Relaxed structures from a DFT study of the aqueous equilibrium [Ti(OH)4(H2O)2] + CH3O3S⁻ + H⁺ ⇌ [Ti(CH3O3S)(OH)3(H2O)2] + H2O; ligand, in any protonation state: methanesulfonate

They can include metastable forms and fragments. Learned potentials proposed many of the starting structures.

A dissolved species (1 C, 10 H, 8 O, 1 S and 1 Ti atoms, singlet), relaxed in B3LYP-D4 in a continuum of water:
21
pbc="F F F"
Ti -0.085 -1.705 0.316
O -0.132 0.659 0.8
S 0.818 1.788 0.656
C 0.197 2.779 -0.674
O 0.873 2.626 1.847
O 2.146 1.294 0.232
H 0.883 3.623 -0.825
H -0.803 3.138 -0.398
H 0.149 2.155 -1.576
O -0.239 -3.219 -0.295
O 1.787 -1.212 -0.501
O 0.575 -1.891 2.041
O -0.874 -0.731 -1.534
O -2.098 -1.482 1.003
H 2.063 -0.271 -0.303
H 1.902 -1.351 -1.455
H 0.759 -2.77 2.407
H -1.508 -1.251 -2.053
H -1.273 0.148 -1.422
H -2.331 -0.604 1.352
H -2.807 -1.723 0.383

A dissolved species (1 C, 8 H, 7 O, 1 S and 1 Ti atoms, singlet), relaxed in B3LYP-D4 in a continuum of water:
18
pbc="F F F"
Ti -0.549 1.516 0.056
O -1.09 -2.896 0.582
S -0.233 -1.859 0.046
C 1.364 -2.002 0.783
O -0.736 -0.498 0.453
O -0.061 -1.893 -1.412
H 1.772 -2.985 0.513
H 1.25 -1.915 1.872
H 2 -1.197 0.391
O -0.379 3.107 -0.789
O -0.445 0.7 -1.856
O -2.101 1.831 0.939
O 0.912 1.608 1.138
H -0.261 -0.269 -1.963
H 0.024 3.367 -1.632
H -0.083 1.185 -2.615
H -2.416 1.248 1.65
H 1.031 0.952 1.846

A dissolved species (1 C, 10 H, 8 O, 1 S and 1 Ti atoms, singlet), relaxed in B3LYP-D4 in a continuum of water:
21
pbc="F F F"
Ti 0.49 -0.795 -1.292
O -2.01 -1.054 1.645
S -1.046 0.031 1.539
C -1.827 1.529 2.049
O -0.657 0.281 0.11
O 0.158 -0.156 2.358
H -1.105 2.349 1.945
H -2.705 1.695 1.413
H -2.126 1.406 3.099
O 1.863 -1.428 -2.298
O 1.3 1.253 -1.626
O -0.747 -0.385 -2.587
O -0.135 -2.363 -0.605
O 1.957 -0.548 0.343
H 2.571 -1.295 0.43
H 2.661 -0.957 -2.583
H -0.971 -2.469 -0.123
H 0.63 1.933 -1.802
H 1.523 -0.436 1.221
H -1.665 -0.188 -2.339
H 1.842 1.598 -0.897

A dissolved species (1 C, 10 H, 8 O, 1 S and 1 Ti atoms, singlet), relaxed in B3LYP-D4 in a continuum of water:
21
pbc="F F F"
Ti 0.292 0.944 -1.548
O 1.163 -1.98 0.627
S 0.722 -0.828 1.44
C -0.152 -1.474 2.833
O -0.249 -0.003 0.679
O 1.84 -0.026 1.937
H -1 -2.067 2.467
H 0.541 -2.103 3.408
H -0.502 -0.629 3.441
O 0.347 1.541 -3.076
O 1.927 1.415 -0.797
O -1.682 0.033 -1.699
O -0.746 2.566 -0.64
O 0.926 -1.047 -1.884
H 0.383 -1.586 -2.482
H -2.019 -0.28 -0.842
H -2.393 0.559 -2.101
H -1.051 2.413 0.271
H 1.04 -1.566 -1.043
H 2.114 1.175 0.129
H -1.501 2.944 -1.122

A dissolved species with 12 outer waters (1 C, 34 H, 20 O, 1 S and 1 Ti atoms, singlet), relaxed in B3LYP-D4 in a continuum of water:
57
pbc="F F F"
Ti -0.778 -1.398 -0.971
O -3.956 -0.801 1.522
S -2.782 0.04 1.373
C -3.266 1.729 1.549
O -2.187 -0.052 0.006
O -1.742 -0.213 2.393
H -2.377 2.357 1.423
H -4.014 1.956 0.78
H -3.692 1.848 2.555
O 0.777 -2.078 -1.684
O -0.158 0.506 -1.834
O -1.954 -1.639 -2.348
O -1.241 -2.752 0.119
O 0.442 -0.55 0.73
H 1.134 -1.169 1.079
H 1.181 -1.746 -2.526
H -1.021 -2.891 1.078
H -0.533 1.367 -1.517
H -0.178 -0.426 1.481
H -1.764 -1.246 -3.225
H 0.832 0.627 -1.836
O -0.958 2.964 -0.947
H -0.396 2.832 -0.14
H -0.499 3.635 -1.474
O 2.048 -2.427 1.846
H 2.103 -3.08 1.094
H 2.955 -2.322 2.17
O 1.868 -1.029 -3.992
H 1.02 -0.71 -4.368
H 2.22 -0.259 -3.507
O 2.727 3.213 -0.602
H 3.573 3.371 -0.156
H 2.093 2.972 0.116
O -0.769 -0.116 -4.454
H -0.605 0.358 -3.608
H -1.133 0.542 -5.065
O -0.062 1.759 3.604
H 0.642 1.113 3.844
H -0.785 1.182 3.288
O -0.603 -2.911 2.763
H -0.99 -2.031 2.927
H 0.356 -2.747 2.655
O 2.508 0.823 -1.887
H 2.678 1.705 -1.463
H 2.901 0.174 -1.283
O -3.307 1.733 -2.047
H -2.594 2.303 -1.7
H -3.148 0.9 -1.571
O 0.757 2.249 1.025
H 0.791 1.298 0.786
H 0.496 2.234 1.979
O 2.085 -3.996 -0.332
H 1.592 -3.345 -0.898
H 1.502 -4.768 -0.265
O 1.812 -0.24 4.112
H 2.731 0.045 3.99
H 1.668 -0.897 3.411

A dissolved species with 12 outer waters (1 C, 34 H, 20 O, 1 S and 1 Ti atoms, singlet), relaxed in B3LYP-D4 in a continuum of water:
57
pbc="F F F"
Ti 0.029 0.602 -0.109
O -3.195 1.586 2.839
S -1.759 1.726 2.617
C -1.338 3.419 2.886
O -1.417 1.45 1.192
O -0.939 0.907 3.515
H -0.262 3.536 2.706
H -1.918 4.034 2.186
H -1.587 3.67 3.925
O 1.597 0.173 -0.963
O 0.804 2.698 -0.021
O -0.992 1.168 -1.502
O -0.682 -1.08 0.12
O 1.105 0.404 1.803
H 1.672 -0.426 1.896
H 2.044 0.877 -1.489
H -1.669 -1.219 0.124
H 1.416 2.878 0.736
H 0.493 0.419 2.573
H -1.988 1.092 -1.507
H 1.334 2.86 -0.834
O 2.011 -4.138 -1.396
H 2.465 -4.547 -2.148
H 2.571 -3.363 -1.146
O 0.191 -3.212 1.605
H -0.38 -3.255 2.386
H -0.153 -2.449 1.079
O 3.317 -1.867 -0.592
H 2.716 -1.1 -0.787
H 4.191 -1.617 -0.925
O 2.387 2.822 2.195
H 3.338 2.807 2.007
H 2.113 1.878 2.212
O -0.17 -2.63 -2.209
H 0.564 -3.227 -1.931
H -0.341 -2.07 -1.421
O -3.349 -1.42 0.111
H -3.656 -2.277 -0.222
H -3.756 -1.309 1.012
O 2.226 2.451 -2.376
H 3.002 2.831 -2.812
H 1.59 2.18 -3.092
O 0.259 1.452 -3.935
H 0.546 0.521 -4.093
H -0.281 1.385 -3.112
O -4.33 -0.951 2.58
H -3.992 -0.041 2.731
H -5.295 -0.871 2.609
O 1.034 -1.2 -4.211
H 1.981 -1.257 -4.015
H 0.594 -1.696 -3.471
O 2.516 -1.807 2.051
H 2.954 -1.878 1.172
H 1.747 -2.423 1.983
O -3.647 0.851 -1.391
H -4.059 0.656 -2.246
H -3.653 -0.004 -0.896
